Relaxed structures from a DFT study of an O vacancy near the interface of amorphous HfO2 on amorphous In3GaZn2O8

They can include metastable forms and reference structures, such as a clean host or a free molecule. Learned potentials proposed many of the starting structures, and made any amorphous part.

A reaction's end (Ga10H2Hf40In30O159Zn20), relaxed in r2SCAN:
261
Lattice="11 0 0 0 11 0 0 0 26.6804" pbc="T T T"
O 4.312 5.783 0.344
In 1.725 9.255 0.282
H 8.127 3.211 0.413
O 5.075 10.937 0.461
Ga 0.793 4.08 0.732
O 3.479 8.267 0.723
In 9.685 1.733 0.94
O 10.464 5.378 0.902
O 0.42 7.76 1.12
Zn 5.001 1.72 1.156
H 8.047 3.027 1.16
O 7.098 5.249 1.173
Zn 6.876 7.222 1.284
O 7.385 9.727 1.466
O 8.831 7.346 1.558
O 0.535 2.571 1.835
In 9.554 9.37 1.815
Zn 5.736 4.12 1.892
O 0.657 10.202 1.897
In 1.84 0.935 2.016
O 1.903 5.018 1.987
In 4.918 9.46 1.951
In 3.62 6.516 2.132
In 8.833 5.224 2.348
Zn 7.206 0.432 2.387
Ga 0.706 6.428 2.404
O 9.218 0.395 2.481
O 3.522 2.105 2.459
O 6.409 2.268 2.48
O 5.421 7.551 2.707
O 3.111 10.354 2.902
O 9.177 3.216 2.956
Zn 3.07 3.789 3.311
O 4.655 4.965 3.303
O 2.079 7.315 3.311
O 5.746 10.669 3.566
O 10.474 5.925 3.661
In 1.504 9.229 3.703
Zn 4.187 0.782 3.858
O 10.235 9.102 3.902
Zn 7.631 2.515 3.974
In 10.987 3.44 4.05
O 0.675 1.306 4.256
O 7.883 5.618 4.254
In 9.919 0.162 4.516
In 5.792 6.503 4.598
In 9.219 7.377 4.678
O 1.877 3.954 4.791
O 7.962 0.693 4.927
O 7.26 8.08 4.869
In 6.627 9.921 5.347
O 3.473 1.335 5.499
O 3.841 6.895 5.632
O 7.059 3.107 5.733
O 9.818 3.728 5.731
O 1.841 9.282 5.754
Ga 8.094 4.664 5.896
In 1.519 1.178 6.236
In 2.606 5.274 6.235
O 4.731 9.708 6.346
O 6.298 5.513 6.366
O 10.649 0.051 6.513
Ga 3.357 8.446 6.505
O 9.889 7.932 6.561
Ga 4.239 0.409 6.914
Zn 5.491 3.594 6.891
In 7.623 1.423 6.963
Zn 0.31 9.175 6.969
O 7.468 10.35 7.217
O 5.555 1.563 7.42
O 3.811 4.23 7.514
O 8.769 5.329 7.519
O 1.013 5.548 7.487
In 10.575 4 7.716
O 2.711 0.308 7.906
O 0.843 2.265 7.937
Ga 9.132 7.072 7.96
O 9.064 2.318 8.108
Zn 6.369 6.068 8.175
O 2.848 8.089 8.251
In 10.31 0.581 8.57
O 6.321 4.079 8.817
O 7.523 7.579 8.766
O 0.489 9.761 8.852
Zn 1.472 6.739 8.977
In 7.019 9.697 9.113
O 10.411 7.028 9.297
Zn 5.403 1.312 9.428
Zn 2.13 1.933 9.359
In 2.632 9.796 9.512
In 4.306 4.466 9.567
O 4.95 10.376 9.606
O 7.269 1.178 9.72
O 9.055 10.031 9.744
In 8.007 3.356 9.76
O 10.046 4.242 9.821
O 5.272 6.433 9.827
O 3.978 2.445 9.895
O 2.645 5.654 10.245
Ga 10.512 8.803 10.258
O 10.434 1.204 10.528
O 2.315 0.449 10.745
O 1.351 8.034 10.7
Ga 9.801 5.914 10.791
In 7.011 7.073 11.002
In 3.763 7.206 11.101
O 1.653 2.963 11.203
O 8.004 5.265 11.172
O 6.641 9.103 11.186
In 8.533 0.564 11.26
O 9.166 7.667 11.343
In 10.604 3.035 11.602
O 3.54 9.155 11.632
Ga 5.141 10.135 11.577
O 8.49 2.694 11.773
Zn 0.768 0.391 11.854
In 3.558 1.924 11.938
O 4.058 4.08 12.095
In 2.032 4.794 12.117
O 10.815 9.695 12.08
O 5.431 0.895 12.242
O 10.873 5.25 12.189
O 5.393 6.77 12.543
In 1.365 8.363 12.787
Zn 8.059 4.224 12.905
In 9.143 8.802 13.11
O 8.083 10.706 13.059
O 10.818 1.513 13.163
O 2.579 6.595 13.207
Ga 4.992 5.107 13.262
O 2.609 1 13.579
O 5.218 9.862 13.693
O 6.406 4.101 13.799
O 10.727 7.521 13.884
O 1.23 3.934 13.971
Zn 5.878 8.052 13.985
O 7.73 7.7 14.068
Hf 6.368 0.43 14.224
Zn 3.39 10.377 14.342
O 9.209 4.608 14.415
Hf 10.989 5.606 14.386
Zn 9.777 0.72 14.679
Hf 1.183 2.038 14.699
O 2.25 8.78 14.689
O 4.324 5.3 15.002
O 5.205 1.94 15.095
Hf 3.148 6.993 15.348
O 8.082 0.441 15.411
O 0.483 10.949 15.384
Zn 8.297 6.718 15.564
O 10.428 2.426 15.677
O 4.907 7.981 15.676
Hf 5.824 3.903 15.772
O 1.499 5.923 15.848
O 2.463 2.391 16.236
O 5.859 10.779 16.191
O 10.01 5.966 16.265
O 3.12 10.737 16.296
O 7.492 2.813 16.383
Hf 9.261 3.877 16.428
O 6.957 5.46 16.378
Hf 1.372 9.746 16.662
Hf 4.351 1.22 16.854
O 7.651 7.957 17.04
Hf 5.823 8.947 17.2
Hf 7.798 0.928 17.332
O 2.527 7.837 17.3
O 4.669 3.413 17.35
O 10.815 8.302 17.37
O 0.144 4.115 17.599
Hf 0.658 6.432 17.668
O 9.497 10.696 17.665
Hf 2.025 3.323 17.923
O 8.628 4.652 18.218
O 5.958 1.288 18.331
O 9.241 2.079 18.279
Hf 7.081 6.03 18.343
Hf 9.053 8.818 18.324
O 5.316 7.399 18.427
O 4.498 9.911 18.531
O 7.238 10.035 18.519
O 1.301 10.672 18.475
O 3.37 1.887 18.68
O 2.201 5.193 18.721
O 0.897 2.135 19.131
Hf 10.493 0.566 19.241
O 5.974 4.837 19.343
Hf 3.598 8.147 19.34
Hf 10.051 3.681 19.435
Hf 5.25 3.013 19.453
O 10.684 5.876 19.502
O 8.356 7.198 19.477
O 1.479 7.718 19.722
O 10.014 9.488 20.002
Hf 5.92 10.708 20.04
Hf 2.526 0.654 20.075
O 6.838 2.489 20.525
Hf 1.533 5.785 20.641
O 4.54 1.046 20.729
O 9.839 1.944 20.741
O 8.727 4.507 20.735
O 3.62 6.608 20.674
O 2.741 9.688 20.717
O 5.125 9.054 20.924
O 0.664 0.176 21.003
O 0.51 3.998 21.021
O 4.277 3.703 21.146
Hf 9.302 6.359 21.127
Hf 0.716 9.07 21.181
O 7.37 10.694 21.371
O 2.325 1.925 21.692
O 0.111 6.98 21.88
Hf 7.487 3.534 22.022
Hf 0.364 2.151 22.059
O 8.026 7.616 22.071
Hf 4.384 5.495 22.226
O 6.399 5.228 22.366
O 2.258 5.624 22.541
Hf 3.929 9.123 22.577
Hf 8.226 9.527 22.633
Hf 4.154 2.156 22.654
O 1.98 8.561 22.808
O 10.246 9.389 22.788
O 4.161 0.03 23.103
O 8.848 5.375 23.058
O 6.178 2.353 23.237
O 4.84 7.359 23.279
O 8.843 2.677 23.387
O 0.613 0.69 23.713
O 4.066 4.052 23.655
O 0.429 3.273 23.78
Hf 7.23 6.612 23.791
Hf 1.373 6.879 23.826
O 7.278 8.669 24.241
O 8.636 10.923 24.192
Hf 9.757 4.27 24.519
Hf 7.516 1.663 24.63
O 3.218 1.845 24.569
Hf 10.517 10.246 24.673
O 3.746 9.177 24.84
O 6.119 0.183 24.875
O 10.964 5.922 24.908
O 5.778 5.771 25.03
O 2.825 6.296 25.037
Hf 4.102 0.095 25.244
O 0.594 8.514 25.242
Hf 1.168 1.914 25.254
O 8.446 6.295 25.436
Hf 3.871 4.341 25.632
Hf 4.501 7.374 25.604
Zn 7.109 4.443 25.919
O 10.486 3.125 26.136
Hf 7.274 9.912 26.074
O 10.868 0.564 26.181
O 2.108 3.57 26.223
O 9.287 9.168 26.211
Hf 10.037 7.133 26.363
O 2.388 0.312 26.506
O 7.971 0.957 26.521
O 6.06 8.288 26.542
O 5.193 3.232 26.656

A reaction's end (Ga10H2Hf40In30O159Zn20), relaxed in r2SCAN:
261
Lattice="11 0 0 0 11 0 0 0 26.6804" pbc="T T T"
O 4.298 5.705 0.337
In 1.728 9.233 0.257
O 5.056 10.993 0.475
Ga 0.847 4.074 0.736
O 3.482 8.246 0.718
H 8.381 3.509 0.764
O 10.523 5.381 0.932
In 9.456 2.017 0.992
Zn 5.064 1.851 1.082
O 0.435 7.736 1.075
O 6.942 5.362 1.446
Zn 6.899 7.397 1.467
O 7.406 9.678 1.474
O 8.861 7.332 1.567
In 9.591 9.421 1.777
O 0.485 2.613 1.861
O 0.666 10.184 1.876
In 1.781 0.968 1.997
O 1.938 5.019 2.005
In 4.824 9.508 1.954
In 3.645 6.492 2.126
In 8.848 5.162 2.323
Zn 7.201 0.398 2.373
O 9.202 0.448 2.443
O 3.519 2.146 2.377
Zn 5.909 4.113 2.428
Ga 0.711 6.424 2.391
O 6.37 2.258 2.565
O 5.355 7.62 2.772
O 3.077 10.415 2.903
O 9.163 3.2 3.085
Zn 3.028 3.78 3.303
O 2.083 7.333 3.28
O 4.593 5.008 3.474
O 5.737 10.689 3.548
O 10.483 5.907 3.653
In 1.503 9.238 3.7
Zn 4.196 0.857 3.803
O 10.23 9.115 3.878
Zn 7.664 2.446 4.052
In 10.994 3.462 4.086
O 0.688 1.302 4.239
O 7.882 5.618 4.263
In 9.921 0.177 4.483
In 9.222 7.372 4.643
In 5.771 6.568 4.666
O 1.885 3.936 4.825
O 7.269 8.105 4.844
O 7.966 0.672 4.96
In 6.616 9.935 5.34
O 3.48 1.351 5.469
O 3.827 6.919 5.668
O 7.071 3.107 5.776
O 9.835 3.758 5.77
O 1.826 9.294 5.753
Ga 8.102 4.675 5.909
In 1.523 1.186 6.222
In 2.62 5.276 6.246
O 4.721 9.718 6.328
O 6.301 5.525 6.386
O 10.64 0.071 6.497
O 9.879 7.926 6.54
Ga 3.337 8.473 6.521
Ga 4.237 0.425 6.886
Zn 5.497 3.601 6.909
In 7.62 1.41 7.014
Zn 0.279 9.19 6.952
O 7.443 10.339 7.224
O 5.547 1.565 7.425
O 3.815 4.231 7.531
O 1.026 5.562 7.498
O 8.754 5.332 7.551
In 10.587 4.018 7.737
O 2.715 0.316 7.887
O 0.851 2.271 7.933
Ga 9.131 7.081 7.955
O 9.075 2.324 8.124
Zn 6.386 6.064 8.198
O 2.856 8.105 8.268
In 10.331 0.596 8.567
O 6.32 4.078 8.834
O 7.527 7.587 8.777
O 0.488 9.768 8.839
Zn 1.475 6.756 8.985
In 7.014 9.694 9.124
O 10.409 7.04 9.295
Zn 5.394 1.307 9.43
Zn 2.137 1.946 9.354
In 2.631 9.811 9.508
In 4.308 4.472 9.582
O 4.94 10.375 9.619
O 7.265 1.175 9.706
O 9.056 10.037 9.743
In 8.015 3.369 9.763
O 10.058 4.252 9.832
O 5.279 6.436 9.841
O 3.979 2.45 9.9
O 2.649 5.668 10.253
Ga 10.512 8.813 10.256
O 10.44 1.21 10.53
O 2.313 0.459 10.739
O 1.343 8.045 10.699
Ga 9.808 5.926 10.794
In 7.018 7.079 11.015
In 3.771 7.218 11.104
O 1.657 2.971 11.206
O 8.012 5.271 11.176
O 6.635 9.105 11.192
In 8.534 0.569 11.251
O 9.169 7.675 11.348
In 10.609 3.04 11.607
O 3.53 9.162 11.649
Ga 5.135 10.137 11.585
O 8.491 2.696 11.77
Zn 0.77 0.396 11.855
In 3.559 1.929 11.941
O 4.063 4.086 12.095
In 2.035 4.803 12.12
O 10.818 9.703 12.084
O 5.431 0.899 12.245
O 10.877 5.259 12.193
O 5.397 6.776 12.551
In 1.369 8.369 12.786
Zn 8.063 4.225 12.905
In 9.148 8.81 13.116
O 8.083 10.712 13.051
O 10.821 1.519 13.164
O 2.582 6.6 13.212
Ga 4.996 5.112 13.264
O 2.61 1 13.577
O 5.22 9.864 13.693
O 6.41 4.103 13.799
O 10.732 7.527 13.888
O 1.233 3.939 13.973
Zn 5.883 8.056 13.993
O 7.735 7.704 14.07
Hf 6.373 0.43 14.222
Zn 3.392 10.376 14.341
O 9.213 4.608 14.414
Hf 10.991 5.612 14.387
Zn 9.782 0.723 14.678
Hf 1.187 2.042 14.698
O 2.251 8.78 14.694
O 4.326 5.298 15.004
O 5.208 1.939 15.094
Hf 3.152 6.992 15.349
O 8.088 0.437 15.408
O 0.488 10.95 15.38
Zn 8.298 6.717 15.566
O 10.433 2.426 15.676
O 4.91 7.982 15.68
Hf 5.828 3.901 15.77
O 1.501 5.925 15.848
O 2.471 2.391 16.234
O 5.867 10.773 16.187
O 10.011 5.965 16.266
O 3.126 10.732 16.296
O 7.495 2.81 16.379
Hf 9.264 3.876 16.425
O 6.958 5.458 16.382
Hf 1.374 9.741 16.655
Hf 4.354 1.215 16.849
O 7.653 7.956 17.041
Hf 5.827 8.946 17.206
Hf 7.801 0.923 17.327
O 2.534 7.834 17.303
O 4.676 3.415 17.354
O 10.821 8.299 17.367
O 0.149 4.112 17.595
Hf 0.662 6.429 17.669
O 9.5 10.688 17.658
Hf 2.028 3.319 17.922
O 8.632 4.646 18.216
O 5.956 1.279 18.317
O 9.245 2.073 18.271
Hf 7.08 6.023 18.349
Hf 9.058 8.811 18.322
O 5.322 7.388 18.427
O 4.506 9.904 18.539
O 7.245 10.033 18.529
O 1.305 10.667 18.468
O 3.374 1.881 18.677
O 2.205 5.188 18.72
O 0.896 2.129 19.123
Hf 10.497 0.558 19.233
Hf 3.597 8.141 19.335
Hf 5.251 2.995 19.442
Hf 10.058 3.674 19.428
O 5.999 4.816 19.368
O 10.683 5.868 19.498
O 8.358 7.19 19.477
O 1.479 7.707 19.718
O 10.019 9.479 19.997
Hf 2.531 0.637 20.067
Hf 5.936 10.703 20.055
O 6.841 2.42 20.504
Hf 1.534 5.778 20.639
O 4.539 1.031 20.726
O 9.837 1.936 20.733
O 8.726 4.489 20.735
O 3.632 6.603 20.665
O 2.744 9.674 20.712
O 5.133 9.047 20.931
O 0.668 0.167 20.996
O 0.511 3.99 21.012
O 4.287 3.685 21.133
Hf 9.303 6.342 21.124
Hf 0.717 9.061 21.182
O 7.367 10.659 21.41
O 2.325 1.915 21.678
O 0.109 6.974 21.876
Hf 7.5 3.465 21.99
Hf 0.366 2.135 22.05
O 8.003 7.57 22.073
Hf 4.4 5.479 22.204
O 6.416 5.159 22.403
O 2.272 5.629 22.529
Hf 4.144 2.138 22.648
Hf 3.94 9.099 22.583
Hf 8.232 9.47 22.65
O 1.99 8.55 22.801
O 10.241 9.389 22.787
O 4.141 0.01 23.098
O 8.873 5.363 23.064
O 6.174 2.325 23.231
O 4.87 7.325 23.29
O 8.849 2.63 23.366
O 4.051 4.048 23.625
O 0.599 0.693 23.709
O 0.459 3.286 23.749
Hf 7.259 6.528 23.815
Hf 1.385 6.876 23.826
O 8.608 10.883 24.216
O 7.364 8.565 24.296
Hf 9.802 4.232 24.498
Hf 7.483 1.59 24.625
O 3.229 1.836 24.562
Hf 10.513 10.259 24.697
O 6.115 0.082 24.838
O 3.765 9.149 24.845
O 10.952 5.929 24.888
O 2.831 6.285 25.027
O 5.809 5.729 25.063
Hf 4.096 0.081 25.243
O 0.596 8.522 25.222
Hf 1.149 1.895 25.272
H 7.915 3.52 25.287
O 8.45 6.036 25.521
Hf 3.92 4.266 25.607
Hf 4.51 7.331 25.611
O 10.578 3.166 26.097
Hf 7.274 9.86 26.077
O 10.796 0.603 26.175
O 9.287 9.13 26.217
O 5.394 3.114 26.341
O 2.181 3.499 26.275
Zn 6.973 4.571 26.329
Hf 10.024 7.095 26.377
O 2.349 0.287 26.468
O 7.874 0.974 26.536
O 6.057 8.265 26.563

A reaction's end (Ga10H2Hf40In30O159Zn20), relaxed in r2SCAN:
261
Lattice="11 0 0 0 11 0 0 0 26.6804" pbc="T T T"
H 7.681 3.275 0.025
O 4.324 5.569 0.246
In 1.669 9.22 0.243
O 4.833 0.045 0.51
O 3.44 8.189 0.626
Ga 0.766 4.053 0.754
O 10.453 5.345 0.901
In 9.582 1.756 0.958
O 0.412 7.684 1.05
Zn 5.008 1.919 1.07
O 7.405 9.641 1.4
O 8.83 7.323 1.495
O 6.893 5.341 1.606
Zn 6.883 7.482 1.587
O 0.48 2.509 1.746
In 9.611 9.359 1.801
O 0.671 10.159 1.864
O 1.907 4.972 1.987
In 3.661 6.424 2.035
In 4.699 9.512 1.959
Zn 7.18 0.343 2.344
In 1.728 0.944 2.307
In 8.841 5.265 2.347
O 3.491 2.159 2.402
Ga 0.732 6.413 2.4
O 9.18 0.356 2.481
O 6.364 2.227 2.513
Zn 5.951 4.073 2.736
O 9.102 3.189 2.752
O 5.289 7.627 2.755
O 3.053 10.39 3.032
O 2.136 7.294 3.233
Zn 2.98 3.77 3.377
O 4.522 5.026 3.524
O 5.746 10.645 3.521
O 10.505 5.863 3.66
Zn 4.295 0.899 3.792
In 1.527 9.147 3.828
O 10.265 9.032 3.884
Zn 7.761 2.391 3.974
In 10.9 3.497 4.024
O 0.63 1.355 4.215
O 7.868 5.619 4.248
In 9.944 0.082 4.556
In 5.701 6.605 4.697
In 9.215 7.358 4.732
O 7.238 8.094 4.827
O 7.991 0.667 4.949
O 1.81 3.839 4.905
O 3.502 1.4 5.424
In 6.617 9.933 5.359
O 7.002 3.088 5.65
O 9.727 3.692 5.701
O 3.836 6.896 5.781
Ga 8.025 4.658 5.876
O 1.849 9.105 5.884
In 1.537 1.454 6.201
In 2.586 5.254 6.266
O 6.267 5.486 6.367
O 4.72 9.726 6.381
O 10.746 0.134 6.527
O 9.834 8.047 6.585
Ga 3.395 8.436 6.668
Ga 4.22 0.457 6.846
Zn 5.449 3.582 6.864
In 7.609 1.448 6.966
Zn 0.297 9.239 7.014
O 7.461 10.371 7.23
O 5.541 1.577 7.421
O 3.768 4.174 7.538
O 8.751 5.397 7.461
O 0.96 5.615 7.46
In 10.513 4.062 7.706
O 2.692 0.438 7.844
O 0.829 2.384 7.966
Ga 9.091 7.141 7.96
O 9.045 2.354 8.115
Zn 6.435 6.046 8.171
O 2.985 8.119 8.491
In 10.334 0.634 8.569
O 6.336 4.061 8.795
O 7.495 7.617 8.78
O 0.529 9.792 8.908
Zn 1.365 6.717 9.008
In 7.022 9.738 9.131
O 10.359 7.065 9.295
Zn 5.387 1.326 9.416
Zn 2.103 2.098 9.403
In 2.639 10.015 9.452
In 4.339 4.462 9.57
O 4.884 10.408 9.633
O 7.251 1.167 9.728
In 8 3.365 9.782
O 10.018 4.29 9.827
O 5.318 6.403 9.784
O 9.077 10.057 9.751
O 3.987 2.465 9.936
O 2.662 5.659 10.189
Ga 10.517 8.819 10.292
O 10.437 1.258 10.53
In 3.716 7.417 10.61
O 2.299 0.554 10.777
Ga 9.774 5.957 10.806
O 1.267 7.905 10.763
In 6.971 7.105 11.054
O 1.646 3.04 11.212
O 7.978 5.3 11.182
O 6.575 9.129 11.164
In 8.543 0.589 11.253
O 9.139 7.704 11.36
In 10.606 3.089 11.622
O 3.456 9.166 11.644
Ga 5.079 10.149 11.6
O 8.492 2.715 11.791
Zn 0.743 0.415 11.852
In 3.561 1.971 11.981
O 4.04 4.108 12.117
In 2.047 4.889 12.078
O 10.835 9.715 12.096
O 10.869 5.292 12.19
O 5.419 0.906 12.266
O 5.265 6.846 12.495
In 1.403 8.383 12.8
Zn 8.099 4.276 12.906
O 8.055 10.706 13.028
In 9.141 8.824 13.128
O 10.821 1.535 13.176
Ga 4.999 5.177 13.216
O 2.283 6.514 13.45
O 2.634 1.034 13.636
O 5.186 9.869 13.693
O 6.421 4.167 13.754
O 10.704 7.6 13.945
O 1.225 3.937 13.957
O 7.681 7.698 14.018
Zn 5.816 8.042 13.98
Hf 6.379 0.405 14.199
O 9.263 4.682 14.396
Hf 0.086 5.681 14.373
Zn 3.388 10.394 14.401
Zn 9.796 0.741 14.682
Hf 1.187 2.08 14.695
O 2.256 8.804 14.746
O 4.37 5.325 14.994
O 5.239 1.958 15.059
O 8.119 0.351 15.397
Hf 3.147 6.964 15.364
O 0.517 10.998 15.404
Zn 8.323 6.731 15.495
O 10.407 2.434 15.702
Hf 5.868 3.907 15.709
O 4.893 8.008 15.703
O 1.536 5.859 15.937
O 5.856 10.779 16.185
O 2.476 2.418 16.254
O 7.542 2.782 16.328
O 10.036 5.991 16.276
Hf 9.262 3.93 16.381
O 7.059 5.412 16.35
O 3.159 10.73 16.389
Hf 1.356 9.761 16.652
Hf 4.377 1.263 16.807
O 7.661 7.945 17.008
Hf 5.859 8.959 17.233
Hf 7.849 0.906 17.293
O 4.761 3.42 17.339
O 2.546 7.814 17.316
O 10.854 8.287 17.321
O 0.103 4.084 17.622
Hf 0.626 6.399 17.671
O 9.59 10.68 17.66
Hf 1.95 3.264 17.955
O 8.636 4.596 18.226
O 5.983 1.288 18.283
Hf 7.097 5.997 18.319
Hf 9.089 8.798 18.267
O 9.165 1.983 18.44
O 5.33 7.303 18.364
O 7.3 10.058 18.464
O 1.374 10.59 18.522
O 3.38 1.878 18.675
O 2.207 5.139 18.714
O 4.657 9.782 18.758
O 0.812 2.05 19.124
Hf 3.537 8.049 19.158
Hf 10.44 0.48 19.358
Hf 5.248 2.993 19.394
Hf 10.032 3.622 19.449
O 6.096 4.767 19.427
O 8.37 7.168 19.418
O 10.681 5.838 19.513
O 1.479 7.668 19.711
O 10.143 9.346 19.918
Hf 2.629 0.511 20.022
Hf 6.256 10.982 20.113
O 6.815 2.232 20.503
Hf 1.557 5.739 20.613
O 3.711 6.607 20.568
O 4.577 1.001 20.727
O 2.982 9.546 20.726
O 8.723 4.449 20.784
O 9.852 1.947 20.888
O 0.759 0.082 21.014
O 0.567 3.968 20.98
O 8.042 10.809 20.971
O 4.313 3.682 21.08
Hf 9.33 6.345 21.096
Hf 0.745 8.997 21.187
O 2.381 1.893 21.555
O 5.872 9.611 21.679
O 0.158 6.958 21.88
Hf 0.477 2.106 22.019
Hf 7.462 3.392 21.972
O 7.967 7.559 21.99
Hf 4.451 5.511 22.119
O 6.475 5.096 22.404
O 2.341 5.649 22.476
Hf 7.966 9.51 22.456
Hf 4.12 2.147 22.606
Hf 4.042 9.192 22.6
O 10.082 9.343 22.701
O 2.009 8.596 22.818
O 9.053 5.487 23.017
O 6.123 2.156 23.135
O 3.946 0.104 23.154
O 4.796 7.318 23.195
O 4.084 4.063 23.532
O 0.538 0.667 23.675
O 8.505 2.933 23.742
O 0.415 3.241 23.717
Hf 7.379 6.494 23.773
Hf 1.427 6.907 23.771
O 8.467 10.898 24.093
O 7.334 8.484 24.272
Hf 9.893 4.333 24.49
Hf 10.407 10.171 24.548
O 3.211 1.984 24.615
Hf 7.336 1.485 24.678
O 3.831 9.15 24.773
O 0.069 5.94 24.922
O 6.032 10.973 24.9
O 5.85 5.818 24.953
O 2.846 6.204 24.986
O 0.555 8.508 25.168
Hf 3.983 0.123 25.256
Hf 1.024 1.806 25.296
Hf 3.72 4.139 25.461
O 8.526 5.883 25.468
Hf 4.491 7.32 25.495
Hf 7.231 9.69 26.025
O 10.626 0.524 26.095
O 10.373 3.113 26.09
O 9.242 9.068 26.114
O 2.179 0.2 26.233
O 5.341 3.082 26.191
O 1.977 3.513 26.181
Hf 10.025 7.082 26.337
H 8.124 3.86 26.533
O 7.814 1.078 26.58
Zn 6.272 4.892 26.576
O 6.026 8.168 26.563
